Relaxed structures: I-42d AgAlSe2(101) on F-43m GaSb(100)

2 cells of AgAlSe2(101) on 4 of GaSb(100), with [010] along [001]; the film is strained by +2.2% and −1.5% in the plane and −0.5% along its normal. The learned potential PET-MAD placed the film on the substrate, for up to three pairs of terminations. DFT then relaxed up to 6 Å on each side of the interface, with the rest of the substrate held and the rest of the film rigid, and the same atoms of each slab alone.

The interface (16 Ag, 16 Al, 32 Ga, 32 Sb and 32 Se atoms), relaxed in r2SCAN+rVV10:
128
Lattice="4.3202 4.3202 0 -8.6404 8.6404 0 0 0 57.6" pbc="T T F"
Ga -4.312 4.32 7.125
Ga -8.632 8.64 7.125
Sb -1.821 4.32 7.24
Sb 1.836 4.323 7.245
Sb -6.141 8.64 7.24
Sb -2.484 8.643 7.245
Ga 2.159 2.159 8.847
Ga -2.162 6.48 8.847
Ga -2.161 2.16 8.85
Ga -6.481 6.48 8.85
Sb 0 2.151 10.422
Sb -4.32 6.472 10.422
Sb -0.001 6.491 10.421
Sb -4.321 10.811 10.421
Ga 0 0 11.94
Ga -4.32 4.32 11.94
Ga 0 4.32 11.94
Ga -4.32 8.64 11.94
Sb -2.16 4.32 13.468
Sb 2.16 4.32 13.468
Sb -6.48 8.64 13.468
Sb -2.16 8.64 13.468
Ga -2.16 2.16 14.995
Ga 2.16 2.16 14.995
Ga -6.48 6.48 14.995
Ga -2.16 6.48 14.995
Sb 0 2.16 16.523
Sb -4.32 6.48 16.523
Sb 0 6.48 16.523
Sb -4.32 10.8 16.523
Ga 0 0 18.05
Ga -4.32 4.32 18.05
Ga 0 4.32 18.05
Ga -4.32 8.64 18.05
Sb -2.16 4.32 19.577
Sb 2.16 4.32 19.577
Sb -6.48 8.64 19.577
Sb -2.16 8.64 19.577
Ga -2.16 2.16 21.105
Ga 2.16 2.16 21.105
Ga -6.48 6.48 21.105
Ga -2.16 6.48 21.105
Sb 0 2.16 22.632
Sb -4.32 6.48 22.632
Sb 0 6.48 22.632
Sb -4.32 10.8 22.632
Ga 0 0 24.16
Ga -4.32 4.32 24.16
Ga 0 4.32 24.16
Ga -4.32 8.64 24.16
Sb -2.158 4.247 25.625
Sb 2.166 4.325 25.713
Sb -6.456 8.593 25.729
Sb -2.176 8.712 25.668
Ga -2.192 6.459 26.977
Ga -6.441 10.778 27.221
Ga -2.05 2.171 27.268
Ga -2.147 10.78 27.369
Sb -0.143 6.641 28.551
Sb 0.076 2.002 28.838
Sb -4.073 6.141 28.777
Sb -4.336 10.888 28.888
Ga 0.269 4.405 29.721
Ga -4.376 8.474 29.765
Ag -0.075 8.379 30.649
Ag 3.975 4.284 30.65
Ag -2.031 5.991 30.847
Se -6.142 8.305 31.343
Se 1.663 5.419 31.404
Ag -5.638 10.76 32.161
Se -1.766 8.863 32.581
Se 0.407 2.305 32.818
Al -6.094 6.852 33.21
Al 0.522 4.595 33.323
Se -1.84 5.185 33.459
Se -4.024 11.542 34.005
Al -2.22 7.359 34.408
Al -0.207 0.855 34.561
Se -4.56 7.424 34.947
Se 1.805 5.476 35.12
Ag -2.75 3.802 35.624
Ag -4.963 9.871 35.835
Se 1.126 1.393 36.44
Se -1.034 7.873 36.44
Ag 1.073 3.968 37.091
Ag -5.407 6.128 37.091
Se -1.428 4.282 37.931
Se -3.588 10.763 37.931
Al -1.603 6.623 38.394
Al -8.083 8.783 38.394
Se 2.619 4.879 39.046
Se -3.862 7.039 39.046
Al -2.121 2.818 39.692
Al -4.281 9.299 39.692
Se -0.139 7.319 40.157
Se -6.62 9.479 40.157
Ag 1.697 3.335 40.997
Ag -4.784 5.496 40.997
Se -0.878 3.397 41.649
Se -3.038 9.877 41.649
Ag -0.931 5.972 42.3
Ag -7.411 8.132 42.3
Se 3.048 4.126 43.139
Se -3.432 6.287 43.139
Al -1.447 2.147 43.603
Al -3.607 8.627 43.603
Se 0.615 6.883 44.255
Se -5.866 9.043 44.255
Al 2.355 2.662 44.901
Al -4.125 4.822 44.901
Se 0.017 2.842 45.365
Se -2.143 9.323 45.365
Ag -0.269 5.343 46.287
Ag -6.75 7.503 46.287
Se -2.878 5.392 46.84
Se -5.038 11.872 46.84
Ag -0.547 1.459 47.553
Ag -2.707 7.94 47.553
Se 1.217 6.169 48.311
Se -5.263 8.329 48.311
Al -3.467 4.213 48.857
Al -5.628 10.693 48.857
Al -0.013 4.503 49.399
Al -6.494 6.663 49.399
Se 0.787 2.323 49.656
Se -1.373 8.803 49.656
Se -1.97 4.963 50.503
Se -4.13 11.443 50.503

The strained slab of I-42d AgAlSe2(101) alone (16 Ag, 16 Al and 32 Se atoms), relaxed in r2SCAN+rVV10:
64
Lattice="4.3202 4.3202 0 -8.6404 8.6404 0 0 0 33.6" pbc="T T F"
Se 0.674 5.645 7.023
Se -5.806 7.805 7.023
Ag -1.281 1.688 7.584
Ag -3.441 8.169 7.584
Ag -3.308 3.513 8.392
Ag -5.468 9.993 8.392
Se 0.731 2.3 8.886
Se -1.429 8.78 8.886
Al 0.429 4.7 9.153
Al -6.051 6.861 9.153
Se -1.846 5.057 9.879
Se -4.006 11.537 9.879
Al -0.151 0.824 10.57
Al -2.311 7.304 10.57
Se 1.832 5.315 11.03
Se -4.648 7.475 11.03
Ag -2.782 3.526 11.825
Ag -4.942 10.006 11.825
Se 1.122 1.359 12.514
Se -1.038 7.839 12.514
Ag 1.069 3.934 13.165
Ag -5.411 6.094 13.165
Se -1.432 4.248 14.005
Se -3.592 10.729 14.005
Al -1.607 6.589 14.468
Al -8.087 8.749 14.468
Se 2.615 4.845 15.12
Se -3.866 7.005 15.12
Al -2.125 2.784 15.766
Al -4.285 9.265 15.766
Se -0.143 7.285 16.231
Se -6.623 9.445 16.231
Ag 1.693 3.301 17.071
Ag -4.787 5.462 17.071
Se -0.882 3.363 17.723
Se -3.042 9.843 17.723
Ag -0.935 5.938 18.373
Ag -7.415 8.098 18.373
Se 3.044 4.092 19.213
Se -3.436 6.252 19.213
Al -1.45 2.112 19.677
Al -3.611 8.593 19.677
Se 0.611 6.849 20.328
Se -5.87 9.009 20.328
Al 2.352 2.628 20.975
Al -4.129 4.788 20.975
Se 0.013 2.808 21.439
Se -2.147 9.289 21.439
Ag -0.273 5.309 22.36
Ag -6.753 7.469 22.36
Se -2.881 5.357 22.913
Se -5.042 11.838 22.913
Ag -0.551 1.425 23.627
Ag -2.711 7.905 23.627
Se 1.213 6.135 24.385
Se -5.267 8.295 24.385
Al -3.471 4.179 24.931
Al -5.631 10.659 24.931
Al -0.017 4.469 25.473
Al -6.498 6.629 25.473
Se 0.783 2.289 25.73
Se -1.377 8.769 25.73
Se -1.974 4.929 26.577
Se -4.134 11.409 26.577

The interface (16 Ag, 16 Al, 32 Ga, 32 Sb and 32 Se atoms), relaxed in r2SCAN+rVV10:
128
Lattice="4.3202 4.3202 0 -8.6404 8.6404 0 0 0 57.6" pbc="T T F"
Ga -4.312 4.32 7.099
Ga -8.632 8.64 7.099
Sb -1.821 4.32 7.214
Sb 1.836 4.323 7.218
Sb -6.141 8.64 7.214
Sb -2.484 8.643 7.218
Ga -2.161 2.16 8.824
Ga 2.159 2.159 8.821
Ga -6.481 6.48 8.824
Ga -2.162 6.48 8.821
Sb 0 2.151 10.395
Sb -4.32 6.472 10.395
Sb -0.001 6.491 10.395
Sb -4.321 10.811 10.395
Ga 0 0 11.914
Ga -4.32 4.32 11.914
Ga 0 4.32 11.914
Ga -4.32 8.64 11.914
Sb -2.16 4.32 13.442
Sb 2.16 4.32 13.442
Sb -6.48 8.64 13.442
Sb -2.16 8.64 13.442
Ga -2.16 2.16 14.969
Ga 2.16 2.16 14.969
Ga -6.48 6.48 14.969
Ga -2.16 6.48 14.969
Sb 0 2.16 16.496
Sb -4.32 6.48 16.496
Sb 0 6.48 16.496
Sb -4.32 10.8 16.496
Ga 0 0 18.024
Ga -4.32 4.32 18.024
Ga 0 4.32 18.024
Ga -4.32 8.64 18.024
Sb -2.16 4.32 19.551
Sb 2.16 4.32 19.551
Sb -6.48 8.64 19.551
Sb -2.16 8.64 19.551
Ga -2.16 2.16 21.079
Ga 2.16 2.16 21.079
Ga -6.48 6.48 21.079
Ga -2.16 6.48 21.079
Sb 0 2.16 22.606
Sb -4.32 6.48 22.606
Sb 0 6.48 22.606
Sb -4.32 10.8 22.606
Ga 0 0 24.134
Ga -4.32 4.32 24.134
Ga 0 4.32 24.134
Ga -4.32 8.64 24.134
Sb 2.119 4.325 25.637
Sb -6.435 8.668 25.629
Sb -2.167 4.359 25.657
Sb -2.163 8.676 25.744
Ga -2.073 2.202 27.142
Ga 2.099 2.162 27.169
Ga -6.423 6.581 27.242
Ga -2.157 6.48 27.259
Sb -0.051 1.64 28.619
Sb 0.07 6.035 28.653
Sb -4.329 11.206 28.665
Sb -4.261 6.397 28.86
Ga -4.253 8.868 29.776
Ga 0.6 3.772 29.948
Al 2.777 3.125 30.858
Se 0.322 7.192 31.048
Se -6.317 9.276 30.995
Al -4.523 5.213 31.236
Se -2.503 9.853 31.843
Se -0.485 3.553 32.133
Al -0.835 5.752 32.69
Al -7.106 7.806 32.678
Se 3.534 3.787 33.032
Se -3.194 6.111 33.013
Ag -1.36 1.876 34.001
Ag -3.426 8.593 33.971
Se 0.408 6.462 34.628
Se -5.973 8.533 34.633
Ag -3.882 4.749 35.189
Ag -6.07 11.169 35.187
Se 0.067 2.808 36.092
Se -2.093 9.288 36.092
Al -0.108 5.148 36.555
Al -6.588 7.308 36.555
Se -2.367 5.564 37.207
Se -4.527 12.045 37.207
Al -0.626 1.344 37.853
Al -2.786 7.824 37.853
Se 1.356 5.844 38.318
Se -5.124 8.004 38.318
Ag -3.288 4.021 39.158
Ag -5.449 10.501 39.158
Se 0.618 1.922 39.81
Se -1.543 8.403 39.81
Ag 0.564 4.497 40.461
Ag -5.916 6.657 40.461
Se -1.937 4.812 41.3
Se -4.097 11.292 41.3
Al 0.049 0.672 41.764
Al -2.112 7.152 41.764
Se 2.11 5.408 42.416
Se -4.37 7.568 42.416
Al -2.63 3.348 43.062
Al -4.79 9.828 43.062
Se -0.648 7.848 43.527
Se -7.128 10.008 43.527
Ag 1.188 3.865 44.367
Ag -5.292 6.025 44.367
Se -1.387 3.926 45.019
Se -3.547 10.407 45.019
Ag -1.44 6.501 45.669
Ag -7.92 8.661 45.669
Se 2.542 4.647 46.503
Se -3.939 6.807 46.503
Al -1.948 2.661 46.961
Al -4.108 9.142 46.961
Se 0.112 7.445 47.618
Se -6.369 9.605 47.618
Al 1.924 3.232 48.37
Al -4.557 5.392 48.37
Se -0.48 3.541 48.652
Se -2.64 10.021 48.652
Ag -1.445 5.988 49.103
Ag -7.925 8.148 49.103
Ag -1.14 1.516 49.918
Ag -3.3 7.996 49.918
Se 2.876 3.467 50.501
Se -3.604 5.627 50.501

The strained slab of I-42d AgAlSe2(101) alone (16 Ag, 16 Al and 32 Se atoms), relaxed in r2SCAN+rVV10:
64
Lattice="4.3202 4.3202 0 -8.6404 8.6404 0 0 0 33.6" pbc="T T F"
Se 0.023 7.313 7.027
Se -6.457 9.473 7.027
Se -0.451 3.587 7.861
Se -2.611 10.067 7.861
Al 1.733 2.794 8.131
Al -4.748 4.954 8.132
Al -0.726 5.81 8.671
Al -7.207 7.97 8.671
Se 3.393 4.039 9.21
Se -3.086 6.2 9.21
Ag -1.325 2.296 9.973
Ag -3.486 8.777 9.973
Se 0.448 6.403 10.683
Se -6.032 8.563 10.683
Ag -3.887 4.704 11.226
Ag -6.047 11.183 11.227
Se 0.072 2.812 12.163
Se -2.088 9.292 12.163
Al -0.103 5.152 12.627
Al -6.583 7.312 12.627
Se -2.362 5.568 13.279
Se -4.522 12.049 13.279
Al -0.621 1.348 13.925
Al -2.781 7.828 13.925
Se 1.361 5.848 14.389
Se -5.12 8.008 14.389
Ag -3.284 4.025 15.23
Ag -5.444 10.505 15.23
Se 0.622 1.926 15.881
Se -1.538 8.407 15.881
Ag 0.569 4.501 16.532
Ag -5.911 6.661 16.532
Se -1.932 4.816 17.372
Se -4.092 11.296 17.372
Al 0.053 0.676 17.836
Al -2.107 7.156 17.836
Se 2.115 5.412 18.487
Se -4.366 7.572 18.487
Al -2.625 3.352 19.134
Al -4.785 9.832 19.134
Se -0.643 7.852 19.598
Se -7.124 10.012 19.598
Ag 1.193 3.869 20.438
Ag -5.288 6.029 20.438
Se -1.382 3.93 21.09
Se -3.542 10.411 21.09
Ag -1.435 6.505 21.741
Ag -7.915 8.665 21.741
Se 2.546 4.651 22.574
Se -3.934 6.811 22.574
Al -1.943 2.665 23.033
Al -4.103 9.146 23.033
Se 0.116 7.449 23.69
Se -6.364 9.61 23.69
Al 1.929 3.236 24.441
Al -4.552 5.396 24.441
Se -0.476 3.545 24.723
Se -2.636 10.025 24.723
Ag -1.44 5.992 25.174
Ag -7.92 8.152 25.174
Ag -1.135 1.52 25.99
Ag -3.295 8 25.99
Se 2.881 3.471 26.572
Se -3.599 5.631 26.572

The interface (16 Ag, 16 Al, 32 Ga, 32 Sb and 32 Se atoms), relaxed in r2SCAN+rVV10:
128
Lattice="4.3202 4.3202 0 -8.6404 8.6404 0 0 0 60.48" pbc="T T F"
Sb 2.071 4.321 7.656
Sb -2.249 8.641 7.656
Ga 2.164 2.728 9.641
Ga 2.168 5.904 9.644
Ga -2.156 7.048 9.641
Ga -2.153 10.225 9.644
Sb 0.003 2.159 11.064
Sb -4.317 6.479 11.064
Sb 0.004 6.491 11.061
Sb -4.316 10.811 11.061
Ga -4.298 4.324 12.616
Ga -0.023 4.326 12.605
Ga -8.618 8.645 12.616
Ga -4.343 8.646 12.605
Sb -2.16 4.32 14.145
Sb 2.16 4.32 14.145
Sb -6.48 8.64 14.145
Sb -2.16 8.64 14.145
Ga -2.16 2.16 15.672
Ga 2.16 2.16 15.672
Ga -6.48 6.48 15.672
Ga -2.16 6.48 15.672
Sb 0 2.16 17.2
Sb -4.32 6.48 17.2
Sb 0 6.48 17.2
Sb -4.32 10.8 17.2
Ga 0 0 18.727
Ga -4.32 4.32 18.727
Ga 0 4.32 18.727
Ga -4.32 8.64 18.727
Sb -2.16 4.32 20.254
Sb 2.16 4.32 20.254
Sb -6.48 8.64 20.254
Sb -2.16 8.64 20.254
Ga -2.16 2.16 21.782
Ga 2.16 2.16 21.782
Ga -6.48 6.48 21.782
Ga -2.16 6.48 21.782
Sb 0 2.16 23.309
Sb -4.32 6.48 23.309
Sb 0 6.48 23.309
Sb -4.32 10.8 23.309
Ga 0 0 24.837
Ga -4.32 4.32 24.837
Ga 0 4.32 24.837
Ga -4.32 8.64 24.837
Sb -2.16 4.32 26.364
Sb 2.16 4.32 26.364
Sb -6.48 8.64 26.364
Sb -2.16 8.64 26.364
Ga 2.077 2.122 27.846
Ga -2.142 2.187 27.87
Ga -2.127 6.485 27.938
Ga -2.187 10.802 27.919
Sb -4.437 10.67 29.342
Sb -0.034 2.095 29.436
Sb 0.084 6.579 29.472
Sb -4.326 6.667 29.461
Ga 3.839 4.167 30.829
Ga 0.419 4.309 30.817
Ga -3.992 4.528 30.936
Ga -4.413 8.73 31.248
Sb -6.884 7.819 32.111
Sb -1.736 4.448 32.415
Ag -2.028 9.238 32.41
Ag 2.094 3.82 32.648
Se -0.997 6.853 33.394
Se -7.054 9.785 33.842
Ag -4.368 9.192 33.913
Ag -2.648 2.737 34.315
Se -4.366 6.617 34.951
Se 2.239 4.648 35.163
Al -2.082 6.542 35.559
Al -8.339 8.839 35.62
Se -3.68 10.808 36.018
Se -1.573 4.317 36.306
Al -5.764 6.087 36.794
Al 0.691 3.883 36.873
Se -1.333 8.05 37.261
Se 0.967 1.581 37.439
Ag -5.083 9.896 38.069
Ag -3.196 3.388 38.185
Se 1.273 5.149 38.796
Se -5.208 7.309 38.796
Ag -0.473 0.776 39.447
Ag -2.633 7.256 39.447
Se -2.318 4.755 40.286
Se -4.479 11.235 40.286
Al 0.022 4.58 40.75
Al -6.458 6.741 40.75
Se 0.438 2.321 41.402
Se -1.722 8.802 41.402
Al -3.783 4.062 42.048
Al -5.943 10.543 42.048
Se 0.718 6.044 42.513
Se -5.762 8.204 42.513
Ag -1.105 1.4 43.353
Ag -3.265 7.88 43.353
Se -3.204 5.306 44.004
Se -5.364 11.786 44.004
Ag -0.629 5.252 44.655
Ag -7.109 7.412 44.655
Se -0.314 2.751 45.495
Se -2.475 9.231 45.495
Al 2.026 2.576 45.959
Al -4.454 4.737 45.959
Se 0.282 6.798 46.61
Se -6.198 8.958 46.61
Al -1.779 2.058 47.256
Al -3.939 8.539 47.256
Se 2.722 4.04 47.721
Se -3.758 6.2 47.721
Ag -1.257 5.914 48.642
Ag -7.738 8.074 48.642
Se -1.209 3.306 49.195
Se -3.369 9.786 49.195
Ag 1.339 3.476 49.909
Ag -5.142 5.636 49.909
Se -0.432 7.4 50.667
Se -6.912 9.56 50.667
Al -2.388 2.716 51.212
Al -4.548 9.196 51.212
Al -2.098 6.17 51.755
Al -4.258 12.65 51.755
Se 2.202 4.81 52.011
Se -4.278 6.97 52.011
Se -1.638 4.214 52.859
Se -3.798 10.694 52.859
